Relaxed point defects in SrRh2O4 (Pmmn)

Each is one defect in a periodic cell, named by the atoms that it adds and removes. Nearby atoms may have rearranged, and its site needn't be the most stable one. Unless it was free, the lattice is the bulk crystal's, which may come from another functional.

One interstitial Rh atom (O64Rh33Sr16, charge +1), loosely relaxed in r2SCAN:
113
Lattice="12.3529 0 0 6.1765 0 10.714 6.1765 -11.3265 0" pbc="T T T"
Rh 9.262 -11.306 0.011
Rh 12.342 -11.306 0.012
Rh 6.165 -5.685 0.012
Rh 15.438 -5.685 0.012
Sr 7.713 -8.496 0.793
Sr 13.89 -8.495 0.792
O 10.802 -4.597 0.844
O 10.801 -1.066 0.844
O 7.692 -4.695 0.919
O 13.911 -4.694 0.919
O 4.626 -4.642 0.887
O 1.559 -0.97 0.919
O 4.626 -1.022 0.887
O 7.693 -0.97 0.918
Rh 10.803 -2.832 1.691
O 15.482 -10.312 1.791
O 18.474 -10.312 1.792
O 9.276 -10.245 1.802
O 12.328 -10.244 1.802
O 6.152 -6.747 1.803
O 9.306 -6.678 1.792
O 12.298 -6.679 1.792
O 15.452 -6.746 1.802
Sr 7.718 -2.832 2.477
Sr 13.884 -2.832 2.479
Rh 7.718 -11.264 2.701
Rh 13.885 -11.263 2.7
Rh 7.709 -5.727 2.701
Rh 13.893 -5.728 2.701
Rh 4.626 -5.614 2.677
Rh 10.803 -5.535 2.684
Rh 4.626 -0.051 2.677
Rh 10.802 -0.129 2.684
Sr 10.802 -8.497 2.871
Sr 16.979 -8.495 2.871
O 6.189 -4.617 3.574
O 9.209 -4.605 3.618
O 12.395 -4.604 3.618
O 15.415 -4.618 3.573
O 9.208 -1.06 3.618
O 12.395 -1.059 3.618
O 3.062 -1.047 3.573
O 6.189 -1.047 3.573
O 16.978 -10.377 4.399
O 10.802 -6.614 4.399
O 10.802 -10.343 4.457
O 13.888 -10.273 4.481
O 20.069 -10.27 4.48
O 7.712 -6.719 4.481
O 13.892 -6.72 4.48
O 16.978 -6.648 4.457
Sr 4.625 -2.833 4.568
Sr 10.8 -2.832 4.721
Rh 12.346 -11.322 5.364
Rh 15.432 -11.307 5.372
Rh 18.525 -11.306 5.37
Rh 21.61 -11.321 5.363
Rh 9.256 -5.685 5.372
Rh 12.348 -5.685 5.371
Rh 15.433 -5.67 5.363
Rh 18.523 -5.67 5.364
Sr 13.89 -8.496 6.139
Sr 20.066 -8.496 6.14
O 16.977 -4.613 6.237
O 4.625 -1.052 6.237
O 7.727 -4.709 6.281
O 10.802 -4.65 6.268
O 13.876 -4.709 6.281
O 7.728 -0.957 6.28
O 10.803 -1.014 6.268
O 13.876 -0.955 6.28
O 12.32 -10.264 7.155
O 21.637 -10.264 7.155
O 15.464 -10.232 7.163
O 18.492 -10.232 7.162
O 9.288 -6.759 7.163
O 12.316 -6.759 7.163
O 15.46 -6.727 7.155
O 18.496 -6.727 7.156
Sr 7.805 -2.832 7.824
Sr 13.796 -2.832 7.823
Rh 13.899 -11.247 8.05
Rh 20.076 -5.745 8.05
Rh 10.802 -5.631 8.046
Rh 16.978 -5.601 8.017
Rh 16.979 -0.063 8.016
Rh 10.802 -0.033 8.046
Rh 20.057 -11.246 8.05
Rh 13.881 -5.745 8.051
Sr 10.803 -8.512 8.25
Sr 16.978 -8.479 8.25
O 9.242 -4.619 8.94
O 12.361 -4.62 8.941
O 15.382 -4.6 8.892
O 18.574 -4.6 8.892
O 6.221 -1.065 8.892
O 15.383 -1.064 8.891
O 9.242 -1.046 8.94
O 12.362 -1.044 8.941
Sr 16.978 -2.833 9.529
O 23.156 -10.385 9.808
O 13.87 -10.274 9.848
O 16.979 -10.319 9.82
O 20.086 -10.273 9.848
O 10.802 -6.672 9.821
O 13.91 -6.718 9.849
O 20.047 -6.716 9.848
O 16.979 -6.606 9.809
Sr 10.801 -2.832 9.985
Rh 15.414 -5.641 10.703
Rh 18.542 -5.641 10.703
Rh 6.19 -0.024 10.703
Rh 15.414 -0.022 10.701

O in place of one Sr atom (O65Rh32Sr15, charge -2), loosely relaxed in r2SCAN:
112
Lattice="12.3529 0 0 6.1765 0 10.714 6.1765 -11.3265 0" pbc="T T T"
Rh 6.15 -5.601 0.003
Rh 9.229 -5.606 0.003
Rh 12.333 -5.618 0.011
Rh 15.404 -5.625 0.01
Rh 3.13 -0.107 0.025
Rh 12.354 -0.063 0.023
Rh 6.205 -0.049 0.012
Rh 9.276 -0.022 0.005
Sr 13.896 -8.49 0.769
O 13.871 -4.653 0.927
O 4.586 -4.565 0.898
O 7.69 -4.622 0.911
O 10.789 -4.561 0.895
O 1.55 -1.062 0.92
O 4.672 -1.123 0.901
O 10.819 -1.083 0.881
O 7.752 -1.01 0.921
O 9.316 -10.401 1.774
O 18.514 -10.372 1.786
O 12.333 -10.279 1.784
O 15.489 -10.267 1.786
O 12.293 -6.724 1.78
O 15.453 -6.725 1.783
O 6.12 -6.62 1.768
O 9.266 -6.618 1.772
Sr 7.708 -2.835 2.52
Sr 13.893 -2.847 2.534
Rh 7.734 -11.299 2.684
Rh 13.914 -11.273 2.683
Rh 7.694 -5.705 2.677
Rh 13.872 -5.724 2.681
Rh 4.606 -5.581 2.664
Rh 10.779 -5.58 2.663
Rh 4.654 -0.097 2.673
Rh 10.821 -0.089 2.668
Sr 10.524 -8.496 2.765
Sr 17.246 -8.494 2.792
O 6.163 -4.572 3.573
O 9.227 -4.57 3.572
O 12.37 -4.594 3.577
O 15.378 -4.593 3.58
O 3.089 -1.101 3.575
O 6.236 -1.077 3.594
O 9.236 -1.084 3.575
O 12.373 -1.097 3.577
O 16.997 -10.354 4.423
O 10.821 -10.342 4.418
O 10.775 -6.656 4.418
O 13.873 -6.708 4.449
O 16.966 -6.655 4.422
O 13.915 -10.291 4.454
O 20.088 -10.279 4.473
O 7.694 -6.718 4.473
Sr 4.627 -2.833 4.599
Sr 10.803 -2.845 4.591
Rh 12.325 -5.674 5.341
Rh 15.418 -5.67 5.341
Rh 9.28 -0.006 5.342
Rh 9.278 -11.318 5.358
Rh 12.365 -11.316 5.35
Rh 18.544 -11.323 5.357
Rh 9.237 -5.672 5.354
Rh 18.505 -5.674 5.355
Sr 13.877 -8.491 6.002
O 13.87 -4.671 6.223
O 10.789 -4.633 6.239
O 16.954 -4.626 6.236
O 4.654 -1.027 6.249
O 7.728 -0.99 6.246
O 10.819 -1.046 6.237
Sr 20.081 -8.493 6.281
O 7.692 -4.677 6.259
O 13.912 -0.983 6.26
O 15.463 -10.277 7.125
O 18.522 -10.29 7.147
O 21.637 -10.285 7.138
O 12.373 -10.246 7.149
O 9.247 -6.698 7.14
O 12.324 -6.734 7.132
O 15.424 -6.725 7.13
O 18.487 -6.708 7.146
Sr 7.708 -2.857 7.84
Sr 13.891 -2.825 7.823
Rh 13.916 -11.311 8.012
Rh 20.087 -11.267 8.04
Rh 13.871 -5.69 8.026
Rh 20.046 -5.724 8.039
Rh 10.77 -5.637 8.014
Rh 16.97 -5.618 8.015
Rh 10.836 -0.051 8.015
Rh 4.637 -0.009 8.019
Sr 16.172 -8.483 8.776
O 9.225 -4.583 8.914
O 12.344 -4.571 8.881
O 15.399 -4.563 8.888
O 18.519 -4.572 8.915
O 6.202 -1.083 8.897
O 9.263 -1.118 8.885
O 12.382 -1.092 8.918
O 15.444 -1.066 8.913
Sr 11.906 -8.428 8.975
O 13.948 -10.47 9.847
O 17.016 -10.427 9.84
O 23.167 -10.369 9.835
O 20.081 -10.31 9.848
O 20.041 -6.679 9.847
O 10.754 -6.586 9.837
O 13.86 -6.605 9.821
O 16.981 -6.57 9.837
O 14.05 -8.961 9.886
Sr 10.812 -2.856 9.908
Sr 16.966 -2.84 9.91

O in place of one Sr atom (O65Rh32Sr15, charge -4), relaxed in r2SCAN:
112
Lattice="12.3529 0 0 6.1765 0 10.714 6.1765 -11.3265 0" pbc="T T T"
Rh 12.34 -5.669 0.018
Rh 15.426 -5.675 0.016
Rh 6.154 -5.558 0.025
Rh 9.251 -5.581 0.02
Rh 3.079 -0.099 0.022
Rh 12.332 -0.121 0.028
Rh 6.165 -0.008 0.019
Rh 9.25 -0.002 0.018
Sr 13.902 -8.502 0.783
O 13.882 -4.707 0.924
O 4.552 -4.566 0.918
O 7.712 -4.595 0.948
O 10.841 -4.575 0.911
O 1.538 -1.083 0.95
O 4.669 -1.104 0.914
O 10.729 -1.112 0.92
O 7.707 -0.969 0.925
O 9.28 -10.378 1.781
O 18.486 -10.361 1.779
O 12.302 -10.241 1.815
O 15.472 -10.245 1.816
O 12.3 -6.764 1.814
O 15.47 -6.758 1.815
O 6.13 -6.645 1.777
O 9.277 -6.628 1.781
Sr 13.879 -2.857 2.517
Sr 7.702 -2.819 2.516
Rh 13.889 -11.269 2.699
Rh 20.061 -11.295 2.69
Rh 7.705 -5.711 2.689
Rh 13.886 -5.735 2.697
Rh 4.614 -5.584 2.672
Rh 10.798 -5.591 2.676
Rh 4.624 -0.087 2.677
Rh 10.793 -0.093 2.674
Sr 10.533 -8.503 2.773
Sr 17.208 -8.502 2.876
O 15.39 -4.558 3.521
O 9.215 -1.119 3.523
O 6.178 -4.57 3.577
O 9.232 -4.577 3.572
O 12.381 -4.581 3.554
O 3.058 -1.101 3.575
O 6.208 -1.094 3.558
O 12.356 -1.107 3.579
O 16.966 -10.384 4.45
O 10.808 -10.349 4.443
O 10.806 -6.654 4.442
O 16.964 -6.618 4.449
O 13.908 -10.367 4.51
O 20.057 -10.261 4.485
O 7.702 -6.744 4.484
O 13.905 -6.635 4.51
Sr 10.794 -2.857 4.567
Sr 4.619 -2.819 4.568
Rh 9.248 -5.677 5.367
Rh 18.522 -5.661 5.366
Rh 12.337 -5.618 5.369
Rh 15.438 -5.571 5.351
Rh 6.163 -0.056 5.372
Rh 9.265 -0.105 5.352
Rh 12.346 -0.016 5.367
Rh 15.427 0 5.368
Sr 13.57 -8.501 6.074
O 17.02 -4.545 6.239
O 10.845 -1.131 6.24
Sr 20.123 -8.502 6.307
O 7.712 -4.687 6.277
O 10.764 -4.602 6.252
O 13.874 -4.593 6.251
O 4.591 -1.074 6.253
O 7.7 -1.081 6.253
O 13.891 -0.989 6.278
O 15.491 -10.475 7.098
O 21.617 -10.306 7.147
O 9.262 -6.697 7.145
O 15.488 -6.528 7.096
O 12.312 -10.385 7.154
O 18.481 -10.298 7.157
O 18.479 -6.705 7.155
O 12.31 -6.615 7.151
Sr 7.7 -2.872 7.875
Sr 13.878 -2.804 7.876
Rh 13.888 -5.65 8.045
Rh 10.781 -5.628 8.036
Rh 16.986 -5.545 8.028
Rh 10.811 -0.132 8.031
Rh 7.714 -0.026 8.047
Rh 16.961 -0.047 8.038
Rh 20.062 -11.266 8.06
Rh 20.06 -5.737 8.058
O 14.233 -8.502 8.193
Sr 16.465 -8.502 8.343
O 12.338 -4.536 8.913
O 15.416 -4.506 8.922
O 9.24 -1.172 8.922
O 6.164 -1.141 8.914
O 9.21 -4.609 8.958
O 18.571 -4.579 8.981
O 12.397 -1.099 8.982
O 15.389 -1.068 8.959
Sr 12.455 -8.503 9.526
O 16.951 -10.427 9.809
O 23.175 -10.4 9.833
O 20.056 -10.275 9.845
O 20.054 -6.728 9.843
O 10.821 -6.604 9.83
O 16.95 -6.576 9.807
O 13.872 -10.484 9.903
O 13.869 -6.521 9.899
Sr 10.791 -2.846 9.94
Sr 16.968 -2.831 9.94

O in place of one Sr atom (O65Rh32Sr15, charge -3, atomic moments summing to 0.9 μB), loosely relaxed in r2SCAN:
112
Lattice="12.3529 0 0 6.1765 0 10.714 6.1765 -11.3265 0" pbc="T T T"
Rh 12.331 -5.664 0.016
Rh 15.414 -5.667 0.016
Rh 6.148 -5.574 0.029
Rh 9.241 -5.603 0.018
Rh 3.07 -0.074 0.017
Rh 12.329 -0.103 0.027
Rh 6.159 -0.013 0.015
Rh 9.243 -0.01 0.016
Sr 13.902 -8.502 0.789
O 13.87 -4.691 0.926
O 4.558 -4.569 0.916
O 7.705 -4.61 0.94
O 10.819 -4.58 0.905
O 1.534 -1.066 0.939
O 4.648 -1.097 0.904
O 10.74 -1.108 0.916
O 7.699 -0.985 0.925
O 9.273 -10.381 1.783
O 18.479 -10.361 1.779
O 12.301 -10.252 1.808
O 15.465 -10.258 1.81
O 12.296 -6.752 1.809
O 15.461 -6.745 1.811
O 6.122 -6.643 1.78
O 9.269 -6.623 1.785
Sr 13.874 -2.852 2.519
Sr 7.697 -2.825 2.52
Rh 13.883 -11.27 2.698
Rh 20.057 -11.296 2.691
Sr 10.534 -8.502 2.748
Rh 7.7 -5.707 2.692
Rh 13.878 -5.733 2.698
Rh 4.607 -5.582 2.678
Rh 10.792 -5.589 2.678
Rh 4.619 -0.088 2.677
Rh 10.788 -0.095 2.677
Sr 17.2 -8.502 2.867
O 15.382 -4.566 3.547
O 9.209 -1.112 3.545
O 6.168 -4.571 3.589
O 9.227 -4.577 3.576
O 12.377 -4.592 3.581
O 3.055 -1.1 3.575
O 6.204 -1.085 3.58
O 12.349 -1.106 3.588
O 10.799 -10.341 4.438
O 10.795 -6.663 4.439
O 16.964 -10.377 4.451
O 13.907 -10.337 4.495
O 20.055 -10.269 4.482
O 7.698 -6.733 4.484
O 13.902 -6.666 4.495
O 16.959 -6.628 4.451
Sr 10.788 -2.86 4.58
Sr 4.611 -2.817 4.581
Rh 9.244 -5.673 5.369
Rh 12.333 -5.654 5.372
Rh 18.513 -5.663 5.365
Rh 15.432 -5.6 5.357
Rh 9.26 -0.077 5.355
Rh 6.162 -0.023 5.372
Rh 12.343 -0.014 5.364
Rh 15.424 -0.003 5.367
Sr 13.662 -8.502 6.068
O 16.999 -4.564 6.242
O 10.828 -1.112 6.241
Sr 20.183 -8.502 6.259
O 7.705 -4.686 6.276
O 10.779 -4.626 6.256
O 13.867 -4.635 6.264
O 4.607 -1.049 6.256
O 7.695 -1.043 6.264
O 13.887 -0.992 6.275
O 15.489 -10.418 7.109
O 21.616 -10.309 7.149
O 9.26 -6.694 7.15
O 15.484 -6.587 7.11
O 12.32 -10.322 7.172
O 18.482 -10.275 7.16
O 12.316 -6.682 7.172
O 18.478 -6.728 7.161
Sr 7.693 -2.861 7.867
Sr 13.87 -2.816 7.866
Rh 10.78 -5.645 8.038
Rh 16.974 -5.556 8.032
Rh 10.803 -0.121 8.032
Rh 16.962 -0.032 8.039
Rh 13.888 -11.32 8.054
Rh 20.061 -11.27 8.057
Rh 13.884 -5.683 8.055
Rh 20.058 -5.734 8.058
Sr 16.789 -8.502 8.232
O 14.406 -8.502 8.3
O 9.212 -4.607 8.945
O 12.343 -4.561 8.912
O 15.405 -4.529 8.917
O 6.171 -1.117 8.912
O 9.233 -1.148 8.915
O 15.392 -1.07 8.944
O 18.551 -4.578 8.967
O 12.379 -1.1 8.967
Sr 12.37 -8.501 9.475
O 16.953 -10.404 9.802
O 23.156 -10.385 9.841
O 20.05 -10.284 9.845
O 20.045 -6.72 9.846
O 10.799 -6.618 9.842
O 16.948 -6.598 9.803
O 13.862 -10.436 9.901
O 13.857 -6.567 9.902
Sr 10.785 -2.847 9.939
Sr 16.961 -2.831 9.939

O in place of one Rh atom (O65Rh31Sr16, charge +1), loosely relaxed in r2SCAN:
112
Lattice="12.3529 0 0 6.1765 0 10.714 6.1765 -11.3265 0" pbc="T T T"
Rh 9.261 -5.677 0.039
Rh 3.087 -5.614 0.03
Rh 6.178 -5.649 0.033
Rh 12.355 -5.646 0.037
O 1.51 -0.982 0.57
Sr 13.888 -8.481 0.766
O 10.807 -0.979 0.842
Sr 7.722 -8.567 0.89
O 7.73 -4.691 0.941
O 13.879 -4.667 0.946
O 4.63 -4.559 0.906
O 10.804 -4.636 0.923
O 4.588 -1.097 0.86
O 7.722 -0.973 0.887
O 9.482 -10.243 1.621
O 18.287 -10.126 1.569
O 12.32 -10.284 1.731
O 15.418 -10.236 1.743
O 6.141 -6.69 1.814
O 9.27 -6.739 1.813
O 12.346 -6.715 1.816
O 15.464 -6.654 1.808
Sr 14.414 -2.6 2.223
Sr 7.752 -2.82 2.48
Rh 17.003 -11.293 2.612
Rh 4.622 -0.068 2.64
Rh 13.895 -11.25 2.66
Rh 7.717 -5.729 2.718
Rh 13.89 -5.67 2.727
Rh 4.635 -5.555 2.697
Rh 10.806 -5.623 2.702
Sr 10.808 -8.503 2.84
Sr 16.953 -8.438 2.835
O 12.464 -2.197 3.398
O 12.467 -0.743 3.448
O 9.262 -1.014 3.543
O 12.347 -4.728 3.634
O 6.227 -4.584 3.6
O 9.232 -4.636 3.597
O 15.424 -4.582 3.619
O 6.205 -1.053 3.559
O 3.307 -1.115 3.694
O 10.828 -10.333 4.403
O 13.887 -10.254 4.44
O 16.997 -10.271 4.408
O 7.707 -6.698 4.51
O 10.793 -6.668 4.476
O 13.925 -6.706 4.481
O 16.997 -6.599 4.464
O 20.144 -10.217 4.628
Sr 4.738 -2.864 4.666
Sr 10.675 -2.884 4.673
Rh 9.26 -11.309 5.284
Rh 12.361 -11.305 5.328
Rh 15.459 -11.273 5.314
Rh 18.575 -11.241 5.289
Rh 9.263 -5.682 5.389
Rh 12.353 -5.717 5.389
Rh 15.449 -5.664 5.386
Rh 18.534 -5.648 5.392
Sr 13.909 -8.487 6.13
Sr 20.07 -8.431 6.207
O 4.636 -0.99 6.206
O 10.836 -0.977 6.16
O 7.741 -0.938 6.241
O 13.903 -0.946 6.223
O 13.887 -4.754 6.302
O 7.733 -4.674 6.298
O 10.828 -4.676 6.271
O 16.976 -4.62 6.294
O 21.635 -10.253 7.107
O 12.326 -10.241 7.119
O 15.484 -10.237 7.125
O 18.519 -10.245 7.133
O 12.335 -6.756 7.212
O 9.291 -6.71 7.199
O 15.479 -6.734 7.181
O 18.502 -6.703 7.191
Sr 13.938 -2.838 7.779
Sr 7.705 -2.801 7.861
Rh 20.078 -11.255 8.009
Rh 13.905 -11.23 8.014
Rh 10.826 -0.055 7.971
Rh 16.978 -0.041 7.996
Rh 13.903 -5.751 8.096
Rh 20.074 -5.698 8.081
Rh 10.819 -5.601 8.064
Rh 16.985 -5.594 8.069
Sr 10.824 -8.475 8.255
Sr 16.977 -8.488 8.261
O 9.245 -4.567 8.935
O 12.401 -4.601 8.939
O 12.39 -1.075 8.87
O 15.423 -1.058 8.893
O 6.195 -1.019 8.887
O 9.249 -1.035 8.871
O 15.413 -4.601 8.963
O 18.552 -4.576 8.96
O 16.987 -10.399 9.778
O 20.035 -10.294 9.811
O 23.14 -10.343 9.776
O 13.911 -10.22 9.794
O 10.797 -6.609 9.85
O 16.997 -6.631 9.844
O 13.89 -6.722 9.896
O 20.083 -6.671 9.864
Sr 10.862 -2.841 9.877
Sr 16.997 -2.832 10.007
Rh 12.356 -11.269 10.688
Rh 15.418 -11.317 10.695
Rh 21.603 -11.309 10.68
Rh 12.34 -0.03 10.68

O in place of one Rh atom (O65Rh31Sr16, charge -1, atomic moments summing to 1.9 μB), loosely relaxed in r2SCAN:
112
Lattice="12.3529 0 0 6.1765 0 10.714 6.1765 -11.3265 0" pbc="T T T"
Rh 6.185 -5.698 0.029
Rh 9.271 -5.699 0.03
Rh 12.368 -5.648 0.042
Rh 15.441 -5.648 0.043
O 1.54 -1.134 0.552
Sr 13.911 -8.486 0.809
O 4.644 -1.094 0.824
O 10.786 -1.099 0.823
O 7.728 -4.711 0.919
O 4.65 -4.615 0.91
O 10.807 -4.615 0.908
O 7.715 -0.99 0.869
Sr 7.721 -8.666 1.026
O 13.904 -4.631 0.958
O 9.494 -10.315 1.6
O 18.288 -10.325 1.593
O 12.334 -10.267 1.732
O 15.457 -10.273 1.734
O 6.164 -6.728 1.819
O 9.292 -6.73 1.819
O 12.34 -6.708 1.826
O 15.472 -6.707 1.828
Sr 7.719 -2.845 2.456
Sr 13.894 -2.522 2.508
Rh 13.893 -11.273 2.647
Rh 4.633 -0.098 2.607
Rh 10.797 -0.104 2.606
Rh 7.728 -5.727 2.714
Rh 13.905 -5.671 2.719
Rh 4.637 -5.597 2.7
Rh 10.819 -5.597 2.699
Sr 10.714 -8.507 2.892
Sr 17.136 -8.514 2.923
O 6.209 -1.088 3.544
O 9.22 -1.092 3.545
O 6.222 -4.594 3.586
O 9.232 -4.596 3.584
O 12.379 -4.594 3.612
O 15.428 -4.593 3.611
O 3.289 -1.21 3.587
O 12.137 -1.219 3.588
O 7.66 -9.126 3.742
O 20.052 -10.577 4.19
O 10.822 -10.386 4.38
O 16.958 -10.4 4.385
O 13.892 -10.298 4.443
O 13.905 -6.714 4.483
O 7.727 -6.622 4.53
O 10.804 -6.641 4.474
O 17.004 -6.637 4.478
Sr 4.697 -2.894 4.614
Sr 10.74 -2.9 4.619
Rh 12.334 -0.059 5.248
Rh 3.091 -0.045 5.245
Rh 6.173 -0.018 5.319
Rh 9.253 -0.025 5.321
Rh 12.36 -5.682 5.386
Rh 15.446 -5.679 5.385
Rh 9.274 -5.643 5.392
Rh 18.534 -5.64 5.394
Sr 20.075 -8.522 6.039
Sr 13.899 -8.5 6.11
O 10.807 -1.053 6.206
O 4.614 -1.043 6.197
O 13.894 -1.011 6.189
O 7.729 -4.665 6.31
O 13.903 -4.733 6.312
O 10.841 -4.634 6.298
O 16.966 -4.63 6.299
O 7.71 -0.988 6.255
O 12.316 -10.261 7.109
O 15.467 -10.264 7.109
O 18.511 -10.27 7.066
O 21.624 -10.266 7.07
O 12.329 -6.773 7.18
O 15.478 -6.771 7.178
O 9.288 -6.732 7.166
O 18.52 -6.731 7.167
Sr 13.896 -2.86 7.811
Sr 7.722 -2.836 7.881
Rh 13.89 -11.261 8.01
Rh 20.068 -11.279 7.973
Rh 10.815 -0.072 7.969
Rh 16.966 -0.071 7.966
Rh 13.904 -5.781 8.092
Rh 20.081 -5.732 8.076
Rh 10.817 -5.629 8.061
Rh 16.992 -5.628 8.061
Sr 10.788 -8.508 8.243
Sr 17.01 -8.507 8.242
O 9.249 -4.604 8.945
O 12.394 -4.633 8.948
O 15.412 -4.634 8.948
O 18.559 -4.604 8.945
O 6.181 -1.077 8.851
O 9.247 -1.073 8.858
O 12.375 -1.086 8.868
O 15.409 -1.087 8.866
O 16.976 -10.39 9.768
O 23.16 -10.393 9.766
O 13.89 -10.29 9.825
O 20.069 -10.286 9.781
O 10.794 -6.666 9.844
O 17.015 -6.667 9.843
O 13.905 -6.769 9.9
O 20.082 -6.702 9.872
Sr 10.817 -2.882 9.925
Sr 16.98 -2.884 9.921
Rh 9.251 -0.044 10.679
Rh 12.355 -0.016 10.662
Rh 15.43 -0.019 10.662
Rh 18.532 -0.049 10.676

O in place of one Rh atom (O65Rh31Sr16, charge -3), loosely relaxed in r2SCAN:
112
Lattice="12.3529 0 0 6.1765 0 10.714 6.1765 -11.3265 0" pbc="T T T"
Rh 6.177 -5.696 0.025
Rh 9.259 -5.695 0.025
Rh 12.357 -5.657 0.037
Rh 15.433 -5.658 0.037
O 1.547 -1.183 0.562
Sr 13.883 -8.513 0.804
O 4.671 -1.09 0.824
O 10.776 -1.088 0.826
O 7.718 -4.702 0.911
O 4.633 -4.618 0.903
O 10.803 -4.618 0.905
O 7.723 -1.002 0.875
Sr 7.721 -8.795 1.042
O 13.895 -4.654 0.957
O 9.497 -10.283 1.6
O 18.304 -10.277 1.611
O 12.348 -10.262 1.738
O 15.444 -10.256 1.735
O 6.162 -6.724 1.811
O 9.274 -6.721 1.812
O 12.324 -6.721 1.821
O 15.462 -6.724 1.82
Sr 7.721 -2.832 2.462
Sr 13.896 -2.464 2.476
Rh 4.649 -0.11 2.608
Rh 10.795 -0.106 2.608
Rh 13.898 -11.283 2.653
Rh 7.717 -5.719 2.705
Rh 13.894 -5.687 2.716
Rh 4.63 -5.609 2.693
Rh 10.807 -5.609 2.694
Sr 10.637 -8.557 2.891
Sr 17.106 -8.549 2.861
O 6.205 -4.588 3.576
O 9.231 -4.587 3.577
O 12.372 -4.611 3.606
O 15.419 -4.613 3.605
O 3.256 -1.214 3.6
O 12.186 -1.207 3.6
O 6.239 -1.121 3.558
O 9.207 -1.118 3.557
O 7.78 -9.103 3.707
O 10.847 -10.408 4.399
O 16.956 -10.394 4.393
O 13.899 -10.301 4.448
O 13.895 -6.734 4.484
O 7.718 -6.59 4.528
O 10.788 -6.645 4.474
O 17.003 -6.649 4.47
O 20.092 -10.344 4.557
Sr 4.679 -2.874 4.585
Sr 10.762 -2.872 4.584
Rh 3.13 -0.065 5.273
Rh 12.322 -0.055 5.266
Rh 6.191 -0.044 5.323
Rh 9.259 -0.036 5.32
Rh 12.352 -5.687 5.379
Rh 15.438 -5.689 5.377
Rh 9.269 -5.625 5.387
Rh 18.521 -5.627 5.386
Sr 20.074 -8.467 6.048
Sr 13.897 -8.525 6.114
O 4.643 -1.09 6.21
O 10.813 -1.078 6.201
O 7.728 -1.024 6.241
O 13.897 -1.016 6.204
O 7.718 -4.652 6.309
O 13.896 -4.732 6.303
O 10.844 -4.622 6.288
O 16.945 -4.625 6.287
O 12.324 -10.266 7.107
O 15.477 -10.263 7.105
O 21.636 -10.253 7.089
O 18.52 -10.249 7.089
O 12.327 -6.77 7.18
O 15.465 -6.771 7.18
O 9.287 -6.719 7.162
O 18.504 -6.719 7.162
Sr 13.898 -2.847 7.814
Sr 7.72 -2.828 7.889
Rh 13.901 -11.285 8.001
Rh 20.077 -11.269 7.977
Rh 10.827 -0.075 7.967
Rh 16.975 -0.076 7.97
Rh 13.896 -5.771 8.091
Rh 20.072 -5.728 8.072
Rh 10.812 -5.622 8.057
Rh 16.979 -5.621 8.056
Sr 10.794 -8.521 8.244
Sr 17 -8.52 8.243
O 6.186 -1.11 8.817
O 9.263 -1.113 8.81
O 9.242 -4.608 8.945
O 12.384 -4.621 8.945
O 15.408 -4.62 8.946
O 18.549 -4.607 8.943
O 12.385 -1.094 8.867
O 15.414 -1.095 8.869
O 17.016 -10.367 9.748
O 23.136 -10.364 9.751
O 13.9 -10.32 9.789
O 20.076 -10.268 9.774
O 10.791 -6.666 9.832
O 17 -6.665 9.833
O 13.895 -6.757 9.894
O 20.071 -6.713 9.862
Sr 10.787 -2.843 9.934
Sr 17.009 -2.841 9.935
Rh 9.273 -0.059 10.645
Rh 6.175 -0.056 10.65
Rh 12.364 -0.012 10.665
Rh 15.434 -0.011 10.665
